Relaxed structures: amorphous Sn8Se71S21

A learned potential made each cell by melting and quenching, and DFT then relaxed it at 0 K.

A cell of the glass, with its volume free (21 S, 71 Se and 8 Sn atoms), relaxed in r2SCAN+rVV10:
100
Lattice="14.4971 0 0 0 14.4971 0 0 0 14.4971" pbc="T T T"
Se 3.968 3.742 0.43
S 5.562 14.033 0.387
S 0.178 2.928 0.502
Se 7.509 5.332 0.606
Se 11.241 0.477 0.8
Se 2.274 13.273 0.992
S 8.441 9.472 1.429
Sn 5.514 11.802 1.415
Se 3.926 0.295 1.679
Se 5.796 4.194 1.82
S 3.129 11.371 1.788
Se 11.011 6.164 1.99
S 9.513 14.112 1.956
Sn 7.282 7.446 2.072
Se 8.093 1.243 2.301
Se 13.278 6.092 2.288
Se 4.877 8.328 2.309
Se 13.099 13.092 2.845
Se 11.745 9.477 3.296
Se 1.851 2.463 3.364
Se 13.719 8.295 3.356
Se 1.715 6.204 3.703
Se 6.662 12.223 3.656
Se 0.143 11.755 3.896
Se 8.902 2.335 4.219
S 8.141 6.607 4.201
Sn 4.073 7.027 4.337
Se 0.033 1.486 4.506
S 3.671 2.229 4.606
Se 13.02 3.412 4.591
Se 1.786 13.379 4.555
S 11.968 14.1 4.566
S 5.458 5.17 5.069
Se 5.469 10.883 5.181
S 9.781 11.564 5.317
Se 8.047 8.391 5.503
Sn 10.623 8.801 5.56
Se 8.422 0.464 5.661
Se 11.336 6.289 5.688
S 1.133 5.634 5.759
Se 3.917 3.91 6.029
Se 11.642 12.543 6.035
Se 11.625 2.669 6.299
S 3.906 8.405 6.349
Sn 13.643 6.841 6.571
Se 2.277 12.393 6.648
Se 4.609 12.492 6.684
Se 13.942 9.365 7.02
Se 8.227 11.653 7.081
Se 8.619 4.541 7.342
Se 2.31 1.516 7.617
S 8.171 1.158 7.716
Se 11.72 9.636 7.766
Se 6.163 1.959 7.94
Se 4.222 6.872 7.912
S 13.813 14.257 7.914
S 6.68 4.211 8.211
Sn 13.176 2.125 8.282
Se 1.023 3.212 8.536
Se 9.193 12.713 8.891
Se 13.568 5.771 8.995
Se 2.14 6.849 8.972
Se 7.467 8.104 9.011
S 6.171 9.826 9.182
Se 2.788 0.019 9.43
Sn 10.173 4.296 9.456
Se 12.699 13.187 9.496
S 11.53 6.319 9.614
Se 2.065 9.057 9.797
Se 11.453 2.186 10.19
S 10.216 11.272 10.242
Se 14.242 11.741 10.465
Se 5.976 13.127 10.747
Sn 4.451 8.981 10.762
Se 3.133 1.53 11.176
Se 8.61 8.134 11.155
Se 6.829 3.453 11.322
Se 8.621 4.987 11.402
Se 5.208 6.649 11.522
Se 8.662 10.428 11.584
Se 0.854 1.961 11.682
Se 3.98 12.72 11.884
Se 3.087 5.807 12.128
S 11.844 8.933 12.143
S 13.969 8.89 12.239
Se 8.679 0.704 12.419
Se 14.212 5.398 12.511
Se 7.606 13.151 12.49
Se 0.394 12.629 12.559
Se 4.207 10.557 12.815
Se 7.177 2.291 13.3
Se 11.377 13.425 13.537
Se 14.486 7.456 13.734
Se 0.297 1.06 13.784
Se 13.057 4.049 13.996
S 11.077 8.901 13.974
Se 13.17 11.96 14.015
Se 10.568 6.69 14.226
Se 3.049 5.855 14.455
Se 6.842 10.075 14.472

A cell of the glass, with its volume free (21 S, 71 Se and 8 Sn atoms), relaxed in r2SCAN+rVV10:
100
Lattice="14.5482 0 0 0 14.5482 0 0 0 14.5482" pbc="T T T"
Se 0.854 4.454 0.093
Se 4.675 6.155 0.317
S 4.374 8.33 0.329
Se 3.647 0.434 0.465
Se 10.392 9.76 0.52
Se 6.86 11.194 0.557
Se 10.232 2 0.693
S 5.827 3.28 0.705
S 13.577 7.592 0.672
Se 7.692 13.334 0.801
Se 13.433 13.504 0.855
S 9.932 13.017 0.98
Sn 12.914 9.831 1.169
Se 1.634 1.289 1.318
Se 13.709 3.538 1.441
Sn 1.272 6.613 1.513
Se 5.39 1.379 1.742
Se 7.911 5.413 1.849
Se 3.337 11.44 1.814
Se 3.631 5.636 2.382
Se 11.358 5.781 2.444
Se 0.497 14.096 2.437
Sn 9.715 3.664 2.558
Se 9.406 7.119 2.627
Se 1.928 9.95 2.973
Se 8.907 0.205 3.612
S 7.943 2.113 3.618
Se 12.973 10.668 3.622
Sn 5.083 11.467 3.665
Se 5.225 7.802 3.783
Se 0.24 6.988 3.875
S 5.793 13.74 3.902
Se 6.786 9.684 4.222
Se 11.203 0.744 4.253
Se 11.373 9.104 4.431
S 0.231 2.448 4.635
S 11.085 2.848 4.587
S 6.469 6.289 4.621
S 1.516 11.195 4.751
Se 8.979 11.861 4.908
Se 2.039 6.414 5.235
S 5.556 2.523 5.624
Se 1.494 1.073 5.74
Se 3.5 11.199 5.811
Se 13.946 4.026 6.013
Se 10.319 10.242 6.119
Sn 4.487 13.941 6.069
S 3.884 3.312 6.334
Se 7.329 3.911 6.482
Se 8.349 13.322 6.629
Se 0.021 13.86 6.562
S 1.093 5.044 6.835
Se 6.211 5.845 6.914
Se 1.088 8.652 7.539
Se 6.351 12.573 7.536
Se 12.391 7.193 7.659
Se 10.2 6.608 8.115
S 10.394 4.321 8.165
Se 3.463 2.296 8.325
Se 1.297 13.126 8.311
Se 4.47 8.475 8.508
S 2.529 7.416 8.656
Se 12.132 12.361 8.658
Se 11.309 0.046 8.784
Se 8.599 3.73 9.156
Se 7.838 8.928 9.191
Se 0.138 9.859 9.355
S 5.1 3.156 9.532
Se 4.108 10.568 9.501
Se 9.255 14.396 9.765
Sn 13.388 7.756 10.008
Se 7.81 11.099 10.045
S 4.471 5.035 10.069
Se 0.257 14.288 10.168
Se 5.185 14.072 10.341
Se 1.051 4.277 10.468
S 12.316 11.861 10.799
Se 6.902 7.619 10.961
Se 10.736 10.291 10.989
Se 3.514 0.768 11.407
Se 14.148 5.766 11.503
Se 9.287 3.754 11.646
Se 10.327 5.899 11.632
Se 3.033 4.705 11.691
Se 4.136 10.285 11.816
Se 1.778 13.751 11.801
Se 12.544 2.569 11.873
Se 11.946 8.536 11.998
S 7.036 4.054 12.061
Se 6.7 13.618 12.097
Se 9.771 0.171 12.168
S 11.901 0.452 12.281
Sn 6.589 10.91 12.425
Se 7.806 8.541 12.855
Se 6.408 2.375 13.247
Se 10.808 5.87 13.971
S 10.369 11.741 14.028
Sn 11.916 3.573 14.16
Se 14.22 11.562 14.334
Se 2.186 8.473 14.507

A cell of the glass, with its volume free (21 S, 71 Se and 8 Sn atoms), relaxed in r2SCAN+rVV10:
100
Lattice="14.4538 0 0 0 14.4538 0 0 0 14.4538" pbc="T T T"
Se 4.127 3.695 0.042
Se 8.997 5.493 0.185
Se 13.18 11.501 0.156
Sn 4.077 12.123 0.159
Se 7.683 0.892 0.344
Se 0.543 4.476 0.3
Se 2.023 2.695 0.586
Se 2.795 7.04 0.694
Se 11.525 0.156 0.823
Se 10.002 7.38 1.12
Se 4.527 8.531 1.222
Se 6.265 11.442 1.34
S 2.161 11.371 1.565
Se 5.524 3.152 1.856
Sn 7.175 13.644 2.209
Se 11.92 4.71 2.252
Se 9.593 10.928 2.343
Se 0.188 0.435 2.434
Se 14.16 5.214 2.411
Se 9.445 2.299 2.913
Se 6.874 5.889 3.241
Se 11.753 2.532 3.281
S 3.116 11.222 3.319
Se 2.295 0.329 3.404
S 4.99 4.634 3.366
Se 4.011 9.093 3.412
Se 9.597 7.534 3.463
Se 9.311 12.934 3.493
Se 8.194 9.405 3.554
S 12.897 12.233 3.791
Se 5.472 0.233 3.854
Se 0.354 9.351 4.046
S 13.197 14.199 4.004
Se 2.657 2.595 4.077
Se 12.614 8.361 4.099
Se 8.275 3.066 4.754
Se 6.242 7.228 5.047
Se 2.059 5.936 5.052
S 5.332 12.892 5.249
S 12.718 6.521 5.267
Se 14.28 11.246 5.292
Se 8.092 1.073 6.119
Se 3.714 2.514 6.212
S 10.828 11.784 6.337
Se 4.344 9.516 6.592
Se 14.009 3.248 6.671
Sn 2.507 7.719 6.771
Se 6.684 5.981 6.995
Se 11.158 13.908 6.956
Sn 1.973 4.22 7.062
S 5.022 13.619 7.1
Se 12.227 6.841 7.42
Se 2.872 14.013 7.413
S 13.287 13.339 7.499
Se 0.329 8.787 7.583
S 7.103 2.219 7.722
Se 10.306 5.497 7.662
Se 8.492 7.02 8.005
Se 2.002 11.769 7.983
Se 11.073 10.694 8.187
Se 8.225 12.803 8.391
S 3.716 10.576 8.475
Se 3.332 6.028 8.567
Sn 9.418 2.283 8.768
Se 13.018 3.636 8.762
Se 12.969 11.966 9.128
S 12.336 1.695 9.646
Se 1.836 2.833 9.622
Se 7.217 11.012 9.55
Se 4.202 2.087 9.726
Se 0.358 8.47 9.945
Se 8.063 0.011 10.053
Se 6.975 4.639 10.243
Se 5.69 8.048 10.303
Sn 2.012 6.732 10.889
Se 4.188 12.985 11.026
Se 8.733 3.382 11.139
S 9.853 6.99 11.061
S 13.499 0.975 11.177
Se 1.96 14.013 11.194
Se 5.142 3.513 11.286
Se 11.347 10.053 11.337
Se 1.536 4.18 11.467
Sn 8.937 11.05 11.495
Se 9.559 13.555 11.7
Sn 7.607 7.531 11.962
Se 4.186 7.546 12.111
Se 3.931 11.048 12.246
S 11.015 8.093 12.303
Se 14.407 11.502 12.656
S 13.242 2.208 12.785
S 0.379 7.304 12.839
S 1.237 13.355 13.095
Se 6.175 0.036 13.179
Se 7.88 9.69 13.35
Se 11.241 1.783 13.622
Se 6.815 6.023 13.899
S 1.313 8.472 14.188
Se 4.145 0.212 14.348
S 11.275 12.604 14.314

A cell of the glass, with its volume free (21 S, 71 Se and 8 Sn atoms), relaxed in r2SCAN+rVV10:
100
Lattice="14.4834 0 0 0 14.4834 0 0 0 14.4834" pbc="T T T"
Se 7.458 6.922 0.389
S 11.302 13.332 0.384
S 3.444 0.428 0.63
Se 2.8 6.97 0.666
Se 2.394 11.622 0.674
Se 8.492 1.528 0.884
Se 1.417 3.632 1.042
Se 11.025 3.879 1.107
Se 10.649 7.844 1.78
S 0.373 9.153 1.822
Se 4.808 1.574 1.86
Se 6.836 0.333 2.026
Sn 13.173 7.399 2.041
Se 12.641 12.711 2.005
Se 2.326 13.527 2.008
Se 5.316 8.6 2.137
Se 6.849 4.266 2.319
Se 2.536 5.319 2.307
S 5.462 11.917 2.419
Se 7.633 11.123 2.534
S 13.307 1.465 2.778
Sn 9.344 4.225 3.111
S 7.22 9.075 3.185
Se 11.123 9.689 3.217
Se 4.33 10.385 3.436
Se 13.499 3.516 3.625
Se 0.292 10.394 3.681
Se 11.209 12.816 3.912
Se 6.081 5.771 3.996
Se 9.086 1.959 4.354
Se 13.379 6.656 4.499
Sn 12.373 0.42 4.793
S 9.397 5.996 4.827
Se 2.997 7.59 4.949
S 3.26 3.705 5.006
S 3.474 12.767 5.318
Sn 0.561 8.447 5.369
Se 6.937 13.393 5.405
Se 1.952 1.996 5.51
Se 11.017 9.019 5.454
S 4.865 14.237 5.483
Se 14.324 3.016 5.789
Se 7.522 5.316 5.77
Se 9.032 10.406 5.753
Se 10.77 2.066 5.976
S 14.429 12.173 6.126
S 14.196 14.19 6.303
S 3.876 7.109 6.933
Se 3.524 11.503 7.141
Sn 3.182 4.758 7.222
Sn 12.643 11.037 7.601
Se 7.496 13.529 7.676
Se 14.424 8.902 7.758
S 8.53 10.387 7.859
Se 7.16 1.37 7.965
Se 0.732 5.05 8.02
Se 11.189 5.98 8.218
S 7.246 8.809 8.232
Se 2.296 12.812 8.642
S 4.319 3.317 8.736
Se 9.199 2.182 8.808
Se 8.93 5.672 8.818
Se 11.967 13.929 8.939
Se 2.608 9.004 9.286
Se 4.017 14.203 9.523
Se 8.231 7.665 9.839
Se 13.558 12.448 9.757
Sn 2.296 2.159 9.916
Se 12.279 3.164 9.924
S 12.236 5.42 10.041
Se 4.592 6.073 9.964
Se 1.239 6.121 10.077
Se 10.146 13.552 10.516
S 10.108 11.393 10.747
Se 4.287 8.133 10.796
Se 8.362 3.136 10.869
Se 1.635 10.219 11.092
Se 6.488 10.271 11.22
Se 6.864 12.598 11.226
Se 0.607 4.4 11.615
Se 4.699 13.368 11.635
Se 14.087 0.301 11.74
Se 7.316 1.402 12.021
Se 11.504 2.454 12.003
Se 3.792 2.118 12.172
Se 11.432 10.776 12.418
Se 1.68 8.543 12.74
Se 1.391 13.79 12.744
Se 13.794 7.989 12.924
Se 13.443 2.078 13.288
Sn 2.606 4.021 13.253
Se 8.372 5.409 13.282
S 8.78 0.527 13.424
Se 6.077 9.856 13.505
S 4.106 5.891 13.712
Se 0.43 11.906 13.907
Se 10.601 5.546 13.964
S 7.978 8.933 14.138
Se 13.848 6.123 14.316
Se 10.228 11.477 14.304

A cell of the glass, with its volume free (21 S, 71 Se and 8 Sn atoms), relaxed in r2SCAN+rVV10:
100
Lattice="14.3835 0 0 0 14.3835 0 0 0 14.3835" pbc="T T T"
Se 8.128 3.549 0.032
Se 0.576 4.987 0.035
S 7.842 11.01 0.132
Se 9.85 7.462 0.521
Se 7.678 0.171 0.623
Sn 12.146 11.858 0.801
Se 11.879 14.362 0.757
Se 0.326 11.651 0.997
Se 3.18 3.387 1.098
Se 6.927 12.495 1.486
Se 5.505 7.251 1.583
S 1.036 7.836 1.568
Sn 9.208 9.681 1.669
Se 3.255 13.294 1.664
Se 5.078 2.156 1.761
Se 11.813 6.982 1.776
Se 1.012 13.845 1.781
Se 6.706 3.86 1.859
Sn 9.772 0.603 2.058
S 10.654 2.905 2.077
Se 5.78 9.353 2.619
S 1.908 9.187 2.732
Se 11.12 10.835 2.893
Se 2.837 4.734 2.988
Se 9.303 5.595 3.643
S 7.754 9.179 3.586
Se 3.879 12.617 3.883
Se 11.107 7.187 3.979
S 2.081 1.421 4.128
Se 11.368 3.09 4.158
Se 0.413 9.949 4.234
Se 12.955 1.315 4.319
Se 1.304 3.456 4.297
S 5.542 13.969 4.348
Se 9.049 14.199 4.368
Se 4.079 7.739 4.866
Sn 4.227 1.421 5.344
Se 4.925 3.903 5.445
S 8.107 5.763 5.408
Sn 11.271 14.295 5.621
Se 2.444 6.681 6.239
Se 12.304 12.022 6.311
Se 8.342 3.733 6.422
Se 5.819 8.159 6.414
Se 8.68 11.081 6.352
Se 0.138 12.857 6.44
Sn 1.396 9.018 6.453
Se 13.305 5.617 7.139
Se 0.132 2.04 7.18
Se 3.217 10.679 7.231
Se 6.233 3.954 7.41
Se 9.789 9.346 7.471
S 3.843 0.565 7.595
Se 13.432 9.225 7.554
Se 12.307 2.888 7.814
Se 11.123 6.342 7.808
Se 11.054 0.902 8.012
Se 8.734 12.734 8.038
Se 4.548 9 8.209
Se 5.951 0.692 8.305
Se 0.373 14.118 8.382
S 8.289 8.169 8.594
S 1.616 2.973 8.713
Se 0.417 6.128 8.859
Se 6.579 12.864 8.928
Se 10.035 4.644 8.992
S 0.535 4.159 9.902
Se 13.609 9.42 9.938
Se 1.341 11.968 9.94
Se 8.406 1.937 10.071
S 3.865 5.391 10.291
Se 5.744 6.57 10.347
Se 3.72 12.609 10.315
S 11.237 13.025 10.543
Se 8.381 8.77 10.735
Se 2.612 8.567 10.867
Se 11.989 8.181 10.979
Se 6.437 2.505 11.225
Se 6.655 10.291 11.163
Se 10.453 5.253 11.359
S 12.558 14.246 11.418
Se 11.568 1.945 11.52
S 12.473 5.982 11.464
S 1.195 1.414 11.778
S 9.539 1.438 11.975
Sn 4.963 8.559 12.139
Se 3.368 1.464 12.155
Se 0.58 12.066 12.16
Se 9.912 12.317 12.188
Se 3.448 4.924 12.403
Se 3.811 13.498 12.414
Se 6.998 4.408 12.475
S 1.538 6.127 12.821
Sn 1.747 9.856 12.866
Se 11.231 10.626 13.12
S 13.633 3.479 13.451
S 0.194 1.671 13.553
Se 6.593 7.357 13.916
Se 3.936 10.157 14.054
Se 14.2 8.796 14.282

A cell of the glass, with its volume free (21 S, 71 Se and 8 Sn atoms), relaxed in r2SCAN+rVV10:
100
Lattice="14.4802 0 0 0 14.4802 0 0 0 14.4802" pbc="T T T"
S 9.58 12.635 0.011
Sn 10.944 0.173 0.149
Se 6.229 12.999 0.261
Se 3.91 13.361 0.313
Se 2.779 4.189 0.378
Se 0.297 11.415 0.398
S 0.907 3.027 0.49
Se 9.054 4.796 0.642
S 13.107 5.669 0.558
Se 8.752 7.103 0.648
Se 0.231 7.138 0.808
Se 11.847 9.193 1.12
S 1.872 10.003 1.18
Sn 10.246 11.094 1.757
Se 5.565 7.357 1.997
S 6.969 2.462 2.11
S 11.824 3.172 2.124
Se 7.92 10.136 2.193
Se 5.496 4.061 2.434
Se 0.041 12.597 2.379
S 3.483 13.469 2.467
Se 11.381 1.035 2.552
Se 10.073 4.331 2.735
Se 3.362 1.107 3.111
Se 3.746 8.237 3.104
Se 1.721 5.189 3.534
Se 6.587 5.901 3.538
Se 4.5 10.431 3.602
Se 13.19 11.18 3.721
Sn 5.822 1.219 3.873
Se 11.104 12.267 3.859
Se 12.684 6.346 4.047
Se 8.389 8.909 4.148
Se 0.461 7.059 4.211
Se 6.873 13.394 4.302
Se 0.162 2.01 4.402
Se 1.727 3.554 5.209
S 1.314 13.112 5.413
Se 8.728 14.314 5.427
Se 12.619 2.534 5.53
Se 7.337 10.32 5.698
Se 1.62 10.966 5.845
Se 6.003 2.755 5.915
Se 3.947 10.614 5.866
Se 9.597 4.078 6.447
Se 11.982 0.519 6.527
Sn 12.397 7.003 6.527
Se 11.262 9.356 6.525
Se 4.424 6.101 6.917
S 5.945 7.663 7.169
S 1.619 14.133 7.155
Se 0.36 6.956 7.286
Se 12.828 10.861 7.421
Se 5.47 1.168 7.544
S 7.806 6.947 7.719
Se 8.542 10.853 7.756
Sn 7.658 14.275 7.765
Se 10.874 5.489 7.91
S 6.72 12.018 8.18
Se 9.143 2.671 8.257
S 12.91 0.61 8.532
Se 0.984 3.105 8.489
Se 0.025 13.554 8.579
Se 3.251 3.434 8.968
Se 3.479 5.775 9.083
Se 3.772 10.612 9.148
S 1.939 9.42 9.223
Se 7.216 3.437 9.44
Se 14.435 6.733 9.656
S 8.211 7.457 9.678
Se 9.204 14.326 9.835
Sn 12.879 10.101 9.894
Se 3.398 14.126 9.87
Se 12.269 7.569 9.987
Se 5.388 9.112 9.979
Se 0.099 3.569 10.602
Sn 8.191 5.287 10.914
Se 0.765 10.339 10.874
Se 5.2 0.426 11.117
Sn 7.357 13.514 11.466
S 10.808 2.665 11.577
Se 12.223 13.349 11.594
S 2.091 13.528 11.592
Se 14.202 1.527 11.701
Se 11.309 11.156 11.654
Se 10.647 4.846 11.797
Se 7.933 11.015 11.804
Se 4.697 4.337 11.921
Se 5.919 9.874 12.128
S 1.642 0.747 12.569
Se 6.45 5.709 12.792
Se 2.749 7.934 12.935
S 9.732 1.73 13.063
Se 0.462 8.102 13.096
S 4.239 3.028 13.628
S 12.999 13.739 13.626
Se 7.26 0.403 13.711
Se 13.827 4 13.754
Se 10.408 8.324 13.952
Se 3.339 10.03 14.067
